Relaxed structures from a DFT study of SiI3 adsorbed on Si-terminated NiSi2(111)

They can include metastable forms and reference structures, such as a clean host or a free molecule. Learned potentials proposed many of the starting structures, and made any amorphous part.

A slab (I3Ni36Si73), relaxed in rev-vdW-DF2 with the first 54 atoms held:
112
Lattice="11.5344 0 0 -5.7672 9.9891 0 0 0 27.5" pbc="T T F"
Si 0 2.22 6
Si 3.845 2.22 6
Si 7.69 2.22 6
Si -1.922 5.55 6
Si 1.922 5.55 6
Si 5.767 5.55 6
Si -3.845 8.879 6
Si 0 8.879 6
Si 3.845 8.879 6
Ni 1.922 1.11 6.785
Ni 5.767 1.11 6.785
Ni 9.612 1.11 6.785
Ni 0 4.44 6.785
Ni 3.845 4.44 6.785
Ni 7.69 4.44 6.785
Ni -1.922 7.769 6.785
Ni 1.922 7.769 6.785
Ni 5.767 7.769 6.785
Si 0 0 7.57
Si 3.845 0 7.57
Si 7.69 0 7.57
Si -1.922 3.33 7.57
Si 1.922 3.33 7.57
Si 5.767 3.33 7.57
Si -3.845 6.659 7.57
Si 0 6.659 7.57
Si 3.845 6.659 7.57
Si 1.922 1.11 9.139
Si 5.767 1.11 9.139
Si 9.612 1.11 9.139
Si 0 4.44 9.139
Si 3.845 4.44 9.139
Si 7.69 4.44 9.139
Si -1.922 7.769 9.139
Si 1.922 7.769 9.139
Si 5.767 7.769 9.139
Ni 0 0 9.924
Ni 3.845 0 9.924
Ni 7.69 0 9.924
Ni -1.922 3.33 9.924
Ni 1.922 3.33 9.924
Ni 5.767 3.33 9.924
Ni -3.845 6.659 9.924
Ni 0 6.659 9.924
Ni 3.845 6.659 9.924
Si 0 2.22 10.709
Si 3.845 2.22 10.709
Si 7.69 2.22 10.709
Si -1.922 5.55 10.709
Si 1.922 5.55 10.709
Si 5.767 5.55 10.709
Si -3.845 8.879 10.709
Si 0 8.879 10.709
Si 3.845 8.879 10.709
Si -1.892 3.307 12.267
Si 1.96 3.311 12.287
Si 5.793 3.308 12.281
Si -3.816 6.637 12.273
Si 0.036 6.639 12.281
Si 3.878 6.645 12.28
Si -5.732 9.982 12.275
Si -1.891 9.97 12.283
Si 1.953 9.982 12.277
Ni -1.891 5.515 13.033
Ni -3.818 8.857 13.048
Ni 3.882 8.876 13.044
Ni 0.032 2.213 13.066
Ni 3.879 2.188 13.073
Ni 7.722 2.214 13.07
Ni 1.958 5.531 13.056
Ni 5.805 5.527 13.054
Ni 0.039 8.865 13.054
Si -1.887 7.74 13.81
Si 5.796 7.748 13.844
Si 1.967 7.755 13.84
Si 1.951 1.088 13.851
Si 5.808 1.091 13.865
Si 9.647 1.101 13.866
Si 0.037 4.431 13.874
Si 3.882 4.415 13.856
Si 7.728 4.431 13.886
Si -1.871 5.498 15.422
Si 3.903 8.857 15.43
Si 0.053 2.197 15.47
Si 3.905 2.165 15.504
Si 7.741 2.208 15.462
Si 1.989 5.526 15.468
Si 5.812 5.518 15.451
Si -3.792 8.844 15.45
Si 0.048 8.848 15.459
Ni 1.971 1.066 16.132
Ni 3.902 4.399 16.144
Ni -1.871 7.709 16.058
Ni 1.989 7.746 16.129
Ni 5.807 7.736 16.136
Ni 5.834 1.075 16.167
Ni 9.663 1.091 16.171
Ni 0.06 4.424 16.172
Ni 7.74 4.426 16.204
Si -1.858 3.325 16.92
Si 1.98 3.291 16.949
Si 5.811 3.299 16.922
Si 3.897 6.63 16.907
Si -3.771 6.679 16.929
Si 0.033 6.662 16.928
Si -5.701 9.964 16.897
Si 1.98 9.957 16.88
Si -1.873 9.896 16.962
Si -1.826 9.695 19.409
I 2.021 3.233 19.468
I 0.065 7.835 19.567
I -3.848 8.025 19.624

A slab (I3Ni36Si73), relaxed in rev-vdW-DF2 with the first 54 atoms held:
112
Lattice="11.5344 0 0 -5.7672 9.9891 0 0 0 27.5" pbc="T T F"
Si 0 2.22 6
Si 3.845 2.22 6
Si 7.69 2.22 6
Si -1.922 5.55 6
Si 1.922 5.55 6
Si 5.767 5.55 6
Si -3.845 8.879 6
Si 0 8.879 6
Si 3.845 8.879 6
Ni 1.922 1.11 6.785
Ni 5.767 1.11 6.785
Ni 9.612 1.11 6.785
Ni 0 4.44 6.785
Ni 3.845 4.44 6.785
Ni 7.69 4.44 6.785
Ni -1.922 7.769 6.785
Ni 1.922 7.769 6.785
Ni 5.767 7.769 6.785
Si 0 0 7.57
Si 3.845 0 7.57
Si 7.69 0 7.57
Si -1.922 3.33 7.57
Si 1.922 3.33 7.57
Si 5.767 3.33 7.57
Si -3.845 6.659 7.57
Si 0 6.659 7.57
Si 3.845 6.659 7.57
Si 1.922 1.11 9.139
Si 5.767 1.11 9.139
Si 9.612 1.11 9.139
Si 0 4.44 9.139
Si 3.845 4.44 9.139
Si 7.69 4.44 9.139
Si -1.922 7.769 9.139
Si 1.922 7.769 9.139
Si 5.767 7.769 9.139
Ni 0 0 9.924
Ni 3.845 0 9.924
Ni 7.69 0 9.924
Ni -1.922 3.33 9.924
Ni 1.922 3.33 9.924
Ni 5.767 3.33 9.924
Ni -3.845 6.659 9.924
Ni 0 6.659 9.924
Ni 3.845 6.659 9.924
Si 0 2.22 10.709
Si 3.845 2.22 10.709
Si 7.69 2.22 10.709
Si -1.922 5.55 10.709
Si 1.922 5.55 10.709
Si 5.767 5.55 10.709
Si -3.845 8.879 10.709
Si 0 8.879 10.709
Si 3.845 8.879 10.709
Si -1.888 3.312 12.274
Si 1.956 3.311 12.274
Si 5.801 3.31 12.275
Si -3.81 6.639 12.274
Si 0.034 6.64 12.278
Si 3.878 6.64 12.274
Si -5.734 9.97 12.265
Si -1.888 9.969 12.274
Si 1.955 9.969 12.274
Ni 0.036 2.192 13.06
Ni 3.877 2.197 13.058
Ni 7.729 2.197 13.057
Ni -1.886 5.529 13.068
Ni 1.959 5.528 13.067
Ni 5.803 5.533 13.058
Ni -3.814 8.862 13.059
Ni 0.037 8.858 13.068
Ni 3.887 8.862 13.06
Si 0.038 4.411 13.841
Si 3.887 4.415 13.849
Si 1.966 7.75 13.841
Si -1.889 7.75 13.841
Si 1.961 1.088 13.861
Si 5.806 1.093 13.851
Si 9.65 1.088 13.861
Si 7.724 4.415 13.851
Si 5.806 7.747 13.861
Si 0.055 2.188 15.439
Si 3.897 2.185 15.442
Si 7.747 2.186 15.442
Si 5.823 5.521 15.442
Si -3.79 8.848 15.44
Si 3.9 8.847 15.439
Si -1.879 5.51 15.461
Si 1.99 5.51 15.459
Si 0.056 8.861 15.461
Ni 0.056 4.4 16.133
Ni -1.874 7.741 16.133
Ni 1.985 7.74 16.133
Ni 1.977 1.078 16.172
Ni 5.823 1.089 16.156
Ni 9.668 1.077 16.172
Ni 3.91 4.402 16.153
Ni 7.736 4.402 16.155
Ni 5.823 7.738 16.172
Si -1.861 3.307 16.902
Si 1.971 3.306 16.9
Si 5.822 3.298 16.883
Si -3.78 6.63 16.903
Si 0.056 6.627 16.871
Si 3.889 6.63 16.901
Si -1.865 9.947 16.903
Si 1.973 9.947 16.901
Si -5.713 9.958 16.873
Si 0.051 6.629 19.234
I -1.973 5.473 20.113
I 2.064 5.453 20.113
I 0.062 8.96 20.115
